Relaxed structures from a DFT study of a Si dangling bond (backed by three Si, a centre of the Pb family) near the interface of Si2N2O on Si(001)

They can include metastable forms and reference structures, such as a clean host or a free molecule. Learned potentials proposed many of the starting structures, and made any amorphous part.

A reaction's end (H9N50O25Si161, net moment 1 μB), relaxed in r2SCAN:
245
Lattice="11.5491 0 0 0 11.5491 0 -0.0578 0.2343 28.0609" pbc="T T T"
O 7.36 7.473 0.108
N 11.327 0.233 0.172
N 3.502 3.331 0.362
Si 9.493 3.913 0.72
Si 6.539 11.483 0.675
Si 1.382 0.333 0.894
Si 5.102 3.698 0.922
Si 5.896 7.627 0.869
Si 1.367 7.766 0.912
Si 9.701 0.098 0.987
Si 10.48 7.807 0.994
Si 2.075 4.022 1.141
Si 1.901 9.808 2.037
Si 5.818 1.809 2.104
Si 9.625 5.87 2.08
Si 5.966 9.643 2.098
Si 5.589 5.707 2.187
Si 9.528 2.063 2.25
Si 9.76 9.674 2.252
Si 1.674 2.085 2.412
Si 1.925 5.978 2.366
Si 7.647 5.812 3.446
Si 3.901 9.757 3.374
Si 3.81 1.915 3.481
Si 7.627 1.989 3.59
Si 11.477 5.773 3.597
Si 7.789 9.617 3.568
Si 0.097 9.747 3.615
Si 11.362 2.041 3.741
Si 3.829 5.925 3.688
Si 3.833 0.044 4.881
Si 3.837 3.878 4.866
Si 7.675 3.936 4.895
Si 7.685 7.702 4.909
Si -0.009 7.764 4.913
Si 3.869 7.895 4.908
Si 7.702 11.58 4.908
Si 11.516 0.074 5.01
Si 11.48 3.945 5.048
Si 5.746 3.935 6.247
Si 1.931 0.07 6.293
Si 5.76 0.06 6.253
Si 1.933 3.892 6.269
Si 9.546 3.934 6.334
Si 9.609 7.747 6.288
Si 1.931 7.783 6.268
Si 5.769 7.8 6.291
Si 9.582 11.593 6.331
Si 1.93 1.995 7.649
Si 5.765 2.008 7.607
Si 1.947 5.825 7.608
Si 5.736 5.842 7.63
Si 9.587 1.993 7.661
Si 9.592 5.841 7.682
Si 1.906 9.695 7.651
Si 5.76 9.72 7.655
Si 9.582 9.67 7.675
Si -0.013 1.998 8.99
Si 3.854 2.021 8.995
Si 7.664 2.005 9.01
Si 0.017 5.802 8.974
Si 3.829 5.817 9.014
Si 7.653 5.836 9.013
Si -0.014 9.684 9.011
Si 3.835 9.714 9.021
Si 7.659 9.708 9.036
Si -0.01 0.086 10.349
Si 0.009 7.72 10.319
Si 3.829 7.753 10.333
Si 3.843 0.126 10.37
Si 7.656 0.103 10.383
Si 0.006 3.902 10.385
Si 3.829 3.904 10.418
Si 7.668 3.908 10.398
Si 7.643 7.76 10.35
Si 9.612 7.721 11.625
Si 1.912 0.161 11.721
Si 9.625 3.898 11.748
Si 5.725 7.722 11.709
Si 1.92 7.76 11.695
Si 9.615 11.63 11.697
Si 5.745 0.122 11.769
Si 1.899 3.905 11.809
Si 5.755 3.881 11.789
Si 9.619 9.644 12.938
Si 1.906 9.742 12.958
Si 5.698 9.673 12.988
Si 9.633 1.964 13.097
Si 5.755 5.812 13.117
Si 1.929 5.874 13.117
Si 9.576 5.859 13.055
Si 1.935 2.003 13.239
Si 5.777 2.006 13.244
Si 7.669 9.538 14.208
Si 3.775 9.703 14.343
Si -0.01 9.817 14.272
Si 11.494 6.012 14.382
Si 7.79 1.934 14.535
Si 3.86 5.801 14.513
Si 7.684 5.773 14.474
Si 3.847 1.99 14.68
Si 0.424 2.049 15.106
Si 7.66 11.363 15.597
Si 7.602 7.745 15.739
Si 3.779 7.806 15.72
Si -0.016 8.003 15.681
Si 7.83 3.885 15.911
Si -0.015 4.27 15.892
Si 3.791 11.457 15.903
Si 11.411 11.421 15.976
H 1.632 2.043 16.055
Si 3.806 3.996 16.077
Si 9.557 8.21 16.923
Si 5.837 10.697 16.893
Si 1.869 7.873 17.099
Si 5.651 8.178 17.064
Si 5.892 3.667 17.224
Si 9.347 11.104 17.183
Si 1.799 4.673 17.346
Si 1.819 11.092 17.27
Si 9.724 4.427 17.354
O 9.286 1.001 18.006
N 1.934 9.441 18.001
N 1.71 6.326 18.057
N 9.092 9.578 18.067
N 6.085 2.193 18.263
H 10.096 3.343 18.289
O 5.318 7.27 18.435
O 1.495 3.523 18.501
Si 9.765 6.579 18.489
N 1.921 0.657 18.613
N 6.304 4.694 18.623
Si 6.153 0.495 18.727
N 8.255 7.149 19.113
Si 1.726 2.211 19.416
Si 5.5 5.979 19.425
Si 8.85 1.458 19.488
Si 6.641 3.265 19.505
Si 8.293 8.844 19.493
N 4.855 11.214 19.608
Si 3.312 0.346 19.715
Si 1.119 6.566 19.703
N 11.021 7.049 19.661
Si 1.662 9.457 19.7
N 7.497 0.478 19.878
H 7.911 6.669 19.94
O 6.81 9.385 19.94
N 3.371 2.055 19.96
N 8.241 3.018 19.968
N 4.106 5.139 20.003
O 0.08 9.661 20.027
O 10.124 1.17 20.447
N 2.104 7.917 20.365
N 2.522 10.633 20.619
Si 4.117 3.414 20.664
Si 10.847 8.412 20.73
O 5.709 3.12 20.845
N 1.339 5.317 20.796
O 6.266 6.474 20.837
Si 5.506 10.012 20.755
N 0.808 2.49 20.939
N 9.227 8.793 20.954
Si 3 5.473 21.254
N 4.726 8.591 21.443
Si 7.491 0.338 21.595
Si 10.846 2.07 21.593
Si 8.431 3.268 21.684
O 10.043 3.498 21.788
Si 1.341 3.901 21.79
Si 3.076 8.131 21.826
N 3.058 3.876 21.882
N 6.024 11.136 21.993
H 7.691 4.442 22.125
Si 5.907 7.452 22.113
O -0.021 8.213 22.196
Si 2.421 10.781 22.292
N 8.712 10.981 22.344
N 8.035 1.774 22.491
N 3.052 6.581 22.531
Si 8.682 9.297 22.492
O 3.609 11.737 22.73
N 7.165 8.48 22.754
O 1.069 11.42 22.853
N 2.596 9.264 23.005
Si 5.132 0.326 23.224
N 10.75 1.426 23.217
Si 9.134 0.721 23.413
N 5.17 2.037 23.389
H 6.048 2.537 23.422
N 0.804 4.258 23.44
N 5.381 6.387 23.472
H 6.777 8.823 23.634
Si 11.099 8.082 23.755
Si 0.809 1.087 23.895
O 7.946 6.065 23.866
N 10.533 6.503 23.937
N 9.73 9.128 23.926
N 2.198 2.124 23.964
Si 3.775 5.973 24.001
Si 3.873 2.607 24.304
N 3.494 4.314 24.449
Si 11.316 5.104 24.424
Si 6.527 5.968 24.616
Si 1.887 3.677 24.674
Si 2.195 9.367 24.659
Si 9.21 5.947 24.823
N 5.404 11.353 24.82
N 0.877 8.224 24.858
N 8.517 11.571 24.91
N 9.87 4.356 25.016
H 1.785 10.705 24.966
H 5.219 10.406 25.124
O 6.55 4.465 25.226
Si 9.202 10.039 25.289
N 3.209 6.788 25.417
O 0.561 0.72 25.458
O 6.435 7.109 25.783
O 3.457 9.301 25.752
N 0.669 5.535 25.875
Si 1.511 6.986 25.881
N 4.124 2.074 25.973
Si 5.412 0.97 26.075
N 6.856 1.953 26.15
O 8.072 9.195 26.117
O 8.92 6.69 26.242
N 9.788 1.743 26.328
N 1.629 3.24 26.341
O 10.409 10.494 26.29
Si 8.253 0.983 26.373
Si 9.757 3.438 26.446
Si 10.973 0.482 26.548
Si 6.871 3.622 26.6
Si 7.701 7.706 26.609
Si 3.553 7.945 26.658
Si 2.939 2.433 27.148
Si 0.794 4.423 27.26
N 8.365 3.887 27.366
N 1.99 7.671 27.399
O 5.443 11.652 27.463
O 5.777 4.239 27.578
H 10.023 8.185 27.642
N 10.784 3.987 27.697
O 4.718 8.023 27.738
O 2.407 1.011 27.79
N 8.14 0.286 28.007

A reaction's end (H9N50O25Si161, net moment 1 μB), relaxed in HSE06:
245
Lattice="11.5491 0 0 0 11.5491 0 -0.0578 0.2343 28.0609" pbc="T T T"
O 7.345 7.493 0.093
N 11.327 0.229 0.164
N 3.506 3.324 0.37
Si 9.504 3.912 0.728
Si 6.546 11.499 0.677
Si 1.379 0.331 0.892
Si 5.1 3.693 0.942
Si 5.885 7.635 0.86
Si 1.36 7.76 0.91
Si 9.704 0.102 0.978
Si 10.475 7.805 1.012
Si 2.08 4.016 1.143
Si 1.891 9.804 2.04
Si 5.82 1.809 2.126
Si 9.623 5.866 2.095
Si 5.961 9.65 2.095
Si 5.584 5.714 2.191
Si 9.531 2.061 2.253
Si 9.756 9.681 2.256
Si 1.673 2.081 2.413
Si 1.922 5.976 2.368
Si 3.895 9.759 3.377
Si 3.807 1.913 3.49
Si 7.641 5.814 3.454
Si 7.632 1.991 3.601
Si 11.475 5.773 3.604
Si 7.783 9.619 3.571
Si 0.091 9.747 3.619
Si 11.362 2.041 3.745
Si 3.825 5.93 3.695
Si 3.826 0.042 4.89
Si 3.833 3.88 4.87
Si 7.671 3.939 4.904
Si 7.68 7.705 4.916
Si 11.531 7.765 4.918
Si 3.863 7.9 4.917
Si 7.697 11.579 4.915
Si 11.511 0.075 5.014
Si 11.477 3.945 5.053
Si 1.923 0.071 6.298
Si 5.756 0.058 6.261
Si 1.929 3.893 6.272
Si 5.741 3.935 6.254
Si 9.542 3.936 6.341
Si 9.603 7.749 6.299
Si 1.921 7.786 6.273
Si 5.766 7.802 6.303
Si 9.578 11.594 6.337
Si 5.758 2.007 7.614
Si 1.936 5.826 7.611
Si 5.732 5.841 7.64
Si 1.92 1.996 7.654
Si 9.579 1.994 7.668
Si 9.586 5.84 7.692
Si 1.893 9.699 7.657
Si 5.76 9.721 7.671
Si 9.576 9.675 7.686
Si 3.842 2.021 8.997
Si 7.656 2.005 9.016
Si 11.527 1.999 8.998
Si 0.009 5.798 8.983
Si 3.817 5.816 9.015
Si 7.649 5.832 9.029
Si 3.821 9.715 9.022
Si 11.526 9.689 9.024
Si 7.66 9.718 9.058
Si 0.002 7.719 10.324
Si 3.811 7.753 10.331
Si -0.021 0.092 10.365
Si 3.83 0.125 10.37
Si 7.659 0.117 10.41
Si -0.008 3.897 10.401
Si 3.81 3.903 10.418
Si 7.661 3.901 10.414
Si 7.649 7.761 10.362
Si 9.618 7.717 11.646
Si 9.613 0.102 11.732
Si 1.905 0.162 11.728
Si 5.713 7.732 11.69
Si 1.906 7.752 11.704
Si 5.724 0.129 11.77
Si 1.888 3.896 11.82
Si 5.73 3.883 11.786
Si 9.611 3.89 11.769
Si 9.627 9.649 12.95
Si 1.899 9.739 12.958
Si 5.692 9.674 12.977
Si 5.738 5.829 13.091
Si 9.579 5.849 13.077
Si 1.906 5.863 13.13
Si 5.716 2.013 13.248
Si 9.656 1.978 13.183
Si 1.88 1.995 13.268
Si 7.663 9.533 14.195
Si 3.774 9.698 14.332
Si -0.004 9.814 14.291
Si 11.484 5.958 14.437
Si 7.726 1.94 14.521
Si 3.854 5.813 14.492
Si 7.657 5.786 14.452
Si 3.787 1.988 14.702
Si 11.509 2.028 14.707
Si 7.65 11.36 15.573
Si 7.591 7.747 15.73
Si 3.775 7.808 15.716
Si -0.024 7.985 15.679
Si 7.787 3.902 15.879
Si -0.018 4.151 15.924
Si 3.804 11.44 15.898
Si 11.439 11.482 15.955
Si 3.811 4.019 16.058
Si 9.546 8.218 16.909
Si 5.848 10.689 16.893
Si 1.858 7.875 17.087
Si 5.649 8.176 17.059
Si 5.883 3.669 17.224
Si 9.342 11.109 17.154
Si 9.654 4.456 17.298
Si 1.837 4.663 17.337
Si 1.852 11.102 17.261
O 9.205 0.99 17.988
N 1.704 6.319 18.03
N 1.921 9.449 17.985
N 9.093 9.587 18.044
H 11.304 2.409 18.13
H 11.389 1.672 18.228
N 6.075 2.196 18.26
O 5.326 7.26 18.424
O 1.677 3.562 18.544
Si 9.765 6.582 18.472
N 1.997 0.664 18.598
N 6.306 4.691 18.615
Si 6.154 0.497 18.725
N 8.264 7.16 19.1
Si 1.77 2.211 19.422
Si 5.505 5.975 19.422
Si 8.834 1.451 19.483
Si 6.649 3.264 19.494
Si 8.307 8.854 19.477
N 11.025 7.041 19.639
N 4.871 11.195 19.601
Si 3.34 0.333 19.724
Si 1.124 6.557 19.684
Si 1.67 9.452 19.689
N 7.479 0.492 19.887
N 8.264 3.026 19.933
H 7.907 6.685 19.923
O 6.829 9.393 19.937
N 3.396 2.028 20.014
N 4.12 5.13 20.005
O 0.093 9.648 20.029
N 2.114 7.908 20.342
O 10.117 1.162 20.43
N 2.534 10.622 20.615
Si 4.134 3.409 20.674
Si 10.855 8.398 20.717
O 5.732 3.13 20.843
N 1.345 5.32 20.79
O 6.272 6.476 20.827
Si 5.525 10.012 20.755
N 0.815 2.493 20.92
N 9.24 8.802 20.936
Si 3.004 5.473 21.242
N 4.736 8.593 21.438
Si 7.486 0.345 21.597
Si 10.853 2.062 21.569
Si 8.448 3.267 21.658
O 10.057 3.49 21.762
Si 1.345 3.9 21.784
Si 3.084 8.132 21.807
N 3.061 3.881 21.878
N 6.024 11.139 21.999
H 7.716 4.447 22.097
Si 5.911 7.449 22.106
O -0.031 8.181 22.186
Si 2.424 10.774 22.289
N 8.706 10.984 22.338
N 8.046 1.78 22.474
N 3.071 6.584 22.513
Si 8.688 9.3 22.475
N 7.175 8.474 22.738
O 1.081 11.433 22.837
O 3.612 11.714 22.755
N 2.584 9.251 22.989
Si 5.133 0.323 23.235
N 10.757 1.423 23.194
Si 9.144 0.725 23.397
N 5.164 2.035 23.391
H 6.04 2.535 23.415
N 0.8 4.259 23.432
N 5.386 6.39 23.47
H 6.793 8.812 23.62
Si 11.093 8.072 23.746
Si 0.813 1.093 23.882
O 7.946 6.051 23.871
N 9.735 9.134 23.908
N 2.194 2.137 23.961
Si 3.777 5.978 23.99
N 10.526 6.499 23.952
Si 3.866 2.61 24.303
N 3.491 4.321 24.443
Si 11.313 5.099 24.421
Si 6.528 5.979 24.621
Si 2.183 9.351 24.644
Si 1.885 3.691 24.676
Si 9.205 5.942 24.834
N 0.871 8.208 24.846
N 5.416 11.361 24.831
H 1.751 10.685 24.938
N 8.533 11.585 24.9
N 9.873 4.357 25.027
H 5.202 10.424 25.143
O 6.547 4.491 25.259
Si 9.21 10.049 25.272
O 0.557 0.718 25.441
N 3.206 6.798 25.403
O 3.436 9.305 25.747
O 6.438 7.139 25.765
N 0.691 5.514 25.86
Si 1.511 6.978 25.869
N 4.125 2.082 25.971
Si 5.422 0.989 26.074
N 6.868 1.966 26.146
O 8.089 9.202 26.103
O 8.908 6.691 26.245
N 9.796 1.748 26.33
N 1.636 3.236 26.341
O 10.411 10.499 26.279
Si 8.261 0.99 26.369
Si 10.976 0.483 26.539
Si 9.765 3.44 26.455
Si 6.882 3.628 26.615
Si 7.7 7.722 26.6
Si 3.538 7.95 26.652
Si 2.942 2.432 27.151
Si 0.803 4.416 27.258
N 8.378 3.886 27.378
N 1.979 7.663 27.391
O 5.45 11.683 27.469
O 5.795 4.22 27.611
N 10.792 3.993 27.701
O 4.701 8.02 27.735
H 10.01 8.173 27.662
O 2.405 1.014 27.794
N 8.143 0.297 28.004

A reaction's end (H9N50O25Si161, net moment 1 μB), relaxed in HSE06:
245
Lattice="11.5491 0 0 0 11.5491 0 -0.0578 0.2343 28.0609" pbc="T T T"
O 7.345 7.485 0.098
N 11.326 0.229 0.168
N 3.506 3.323 0.371
Si 9.504 3.912 0.729
Si 6.545 11.497 0.676
Si 1.379 0.33 0.893
Si 5.1 3.691 0.94
Si 5.885 7.631 0.863
Si 1.36 7.759 0.912
Si 9.704 0.102 0.981
Si 10.475 7.804 1.012
Si 2.081 4.015 1.143
Si 1.892 9.804 2.038
Si 5.82 1.808 2.123
Si 9.624 5.866 2.094
Si 5.962 9.649 2.093
Si 5.585 5.711 2.191
Si 9.532 2.061 2.254
Si 9.757 9.681 2.256
Si 1.674 2.081 2.413
Si 1.922 5.974 2.367
Si 3.896 9.759 3.372
Si 3.808 1.912 3.486
Si 7.642 5.812 3.451
Si 7.632 1.99 3.599
Si 11.477 5.771 3.602
Si 7.783 9.619 3.567
Si 0.094 9.746 3.618
Si 11.364 2.04 3.746
Si 3.825 5.927 3.692
Si 3.828 0.042 4.884
Si 3.834 3.878 4.865
Si 7.673 3.938 4.901
Si 7.681 7.704 4.91
Si 11.536 7.763 4.914
Si 3.863 7.899 4.906
Si 7.7 11.579 4.911
Si 11.515 0.073 5.014
Si 11.48 3.944 5.053
Si 5.741 3.935 6.248
Si 1.929 0.069 6.296
Si 5.757 0.059 6.253
Si 1.933 3.892 6.271
Si 9.544 3.936 6.337
Si 9.605 7.747 6.289
Si 1.927 7.785 6.268
Si 5.763 7.801 6.289
Si 9.58 11.592 6.332
Si 5.76 2.007 7.608
Si 1.944 5.827 7.608
Si 5.73 5.843 7.628
Si 1.927 1.995 7.651
Si 9.583 1.993 7.662
Si 9.589 5.843 7.683
Si 1.902 9.695 7.653
Si 5.755 9.719 7.654
Si 9.579 9.67 7.676
Si -0.017 1.999 8.99
Si 3.849 2.021 8.997
Si 7.659 2.004 9.008
Si 0.014 5.803 8.973
Si 3.825 5.817 9.014
Si 7.647 5.838 9.011
Si -0.018 9.683 9.011
Si 3.83 9.715 9.021
Si 7.654 9.706 9.033
Si -0.014 0.086 10.348
Si 0.006 7.719 10.319
Si 3.825 7.754 10.332
Si 3.838 0.126 10.371
Si 7.647 0.1 10.378
Si 0.002 3.902 10.384
Si 3.823 3.904 10.418
Si 7.659 3.91 10.393
Si 7.64 7.761 10.35
Si 9.61 7.72 11.626
Si 1.906 0.16 11.721
Si 9.617 3.904 11.739
Si 5.721 7.725 11.707
Si 1.916 7.759 11.695
Si 9.606 11.622 11.687
Si 5.739 0.123 11.768
Si 1.893 3.904 11.81
Si 5.749 3.881 11.788
Si 9.618 9.643 12.939
Si 1.904 9.741 12.958
Si 5.694 9.675 12.987
Si 9.606 1.962 13.074
Si 5.75 5.816 13.112
Si 1.926 5.873 13.117
Si 9.574 5.858 13.055
Si 1.928 2.002 13.239
Si 5.769 2.007 13.243
Si 7.666 9.54 14.204
Si 3.772 9.701 14.342
Si -0.011 9.818 14.273
Si 11.492 6.009 14.384
Si 7.78 1.936 14.533
Si 3.857 5.801 14.51
Si 7.678 5.777 14.467
Si 3.839 1.987 14.677
Si 0.465 2.045 15.138
Si 7.656 11.363 15.595
Si 3.773 7.805 15.72
Si 7.599 7.75 15.733
Si -0.019 8.004 15.682
Si 7.821 3.892 15.903
Si -0.014 4.266 15.895
Si 3.786 11.452 15.902
Si 11.413 11.419 15.979
H 1.68 2.035 16.074
Si 3.803 3.994 16.07
Si 9.55 8.218 16.92
Si 5.834 10.691 16.892
Si 1.864 7.871 17.104
Si 5.649 8.174 17.058
Si 5.889 3.66 17.224
Si 9.344 11.104 17.18
Si 9.713 4.436 17.341
Si 1.8 4.67 17.347
Si 1.821 11.086 17.277
O 9.283 0.993 18.011
N 1.933 9.437 18.006
N 1.709 6.323 18.057
N 9.091 9.581 18.06
N 6.083 2.189 18.26
H 10.062 3.35 18.279
O 5.325 7.256 18.421
O 1.505 3.513 18.497
Si 9.765 6.588 18.483
N 1.93 0.65 18.621
N 6.298 4.683 18.621
Si 6.152 0.493 18.727
N 8.258 7.157 19.108
Si 1.731 2.208 19.42
Si 5.499 5.972 19.42
Si 8.845 1.455 19.489
Si 6.637 3.256 19.503
Si 8.296 8.85 19.487
N 4.857 11.212 19.607
Si 3.315 0.341 19.719
Si 1.119 6.564 19.701
N 11.022 7.047 19.654
Si 1.668 9.452 19.705
N 7.491 0.48 19.878
H 7.901 6.678 19.928
O 6.815 9.393 19.938
N 3.371 2.05 19.968
N 8.239 3.014 19.962
N 4.107 5.131 20
O 0.089 9.654 20.037
O 10.119 1.171 20.446
N 2.107 7.91 20.364
N 2.535 10.624 20.626
Si 4.117 3.414 20.661
Si 10.849 8.405 20.726
O 5.707 3.117 20.841
N 1.343 5.314 20.794
O 6.259 6.474 20.829
Si 5.512 10.017 20.756
N 0.807 2.491 20.936
N 9.232 8.8 20.945
Si 3.001 5.473 21.249
N 4.729 8.595 21.442
Si 7.49 0.338 21.594
Si 10.844 2.069 21.589
Si 8.432 3.261 21.676
O 10.041 3.494 21.781
Si 1.343 3.898 21.791
Si 3.081 8.133 21.82
N 3.06 3.878 21.88
N 6.022 11.142 21.995
H 7.692 4.434 22.119
Si 5.905 7.45 22.108
O -0.035 8.192 22.195
Si 2.425 10.776 22.299
N 8.706 10.979 22.345
N 8.04 1.77 22.485
N 3.069 6.582 22.521
Si 8.682 9.296 22.485
N 7.168 8.474 22.743
O 1.08 11.431 22.849
O 3.613 11.722 22.755
N 2.588 9.255 23.003
Si 5.135 0.326 23.234
N 10.752 1.423 23.209
Si 9.138 0.72 23.406
N 5.166 2.037 23.397
H 6.039 2.541 23.416
N 0.8 4.258 23.438
N 5.384 6.39 23.473
H 6.783 8.812 23.624
Si 11.09 8.074 23.754
Si 0.811 1.094 23.89
O 7.947 6.054 23.872
N 9.729 9.13 23.919
N 2.192 2.137 23.965
Si 3.778 5.976 23.996
N 10.528 6.5 23.955
Si 3.864 2.609 24.305
N 3.49 4.32 24.447
Si 11.313 5.099 24.425
Si 6.529 5.98 24.622
Si 1.884 3.691 24.681
Si 2.181 9.354 24.655
Si 9.205 5.943 24.836
N 5.416 11.36 24.829
N 0.87 8.21 24.853
N 8.528 11.581 24.909
N 9.873 4.358 25.029
H 1.748 10.687 24.953
H 5.203 10.423 25.14
O 6.55 4.491 25.259
Si 9.207 10.046 25.282
O 0.559 0.719 25.45
N 3.207 6.798 25.407
O 6.438 7.138 25.768
O 3.436 9.306 25.756
N 0.692 5.512 25.863
Si 1.512 6.977 25.873
N 4.124 2.079 25.973
Si 5.422 0.987 26.073
N 6.867 1.966 26.149
O 8.087 9.201 26.116
O 8.908 6.69 26.247
N 9.794 1.747 26.333
N 1.635 3.234 26.345
O 10.412 10.498 26.284
Si 8.26 0.99 26.374
Si 10.974 0.483 26.543
Si 9.764 3.44 26.457
Si 6.882 3.628 26.615
Si 7.7 7.718 26.605
Si 3.538 7.948 26.657
Si 2.942 2.429 27.152
Si 0.803 4.414 27.26
N 8.377 3.885 27.38
N 1.979 7.66 27.395
O 5.451 11.68 27.467
O 5.794 4.222 27.609
N 10.792 3.992 27.703
O 4.702 8.016 27.739
H 10.012 8.171 27.662
O 2.405 1.011 27.796
N 8.143 0.296 28.008
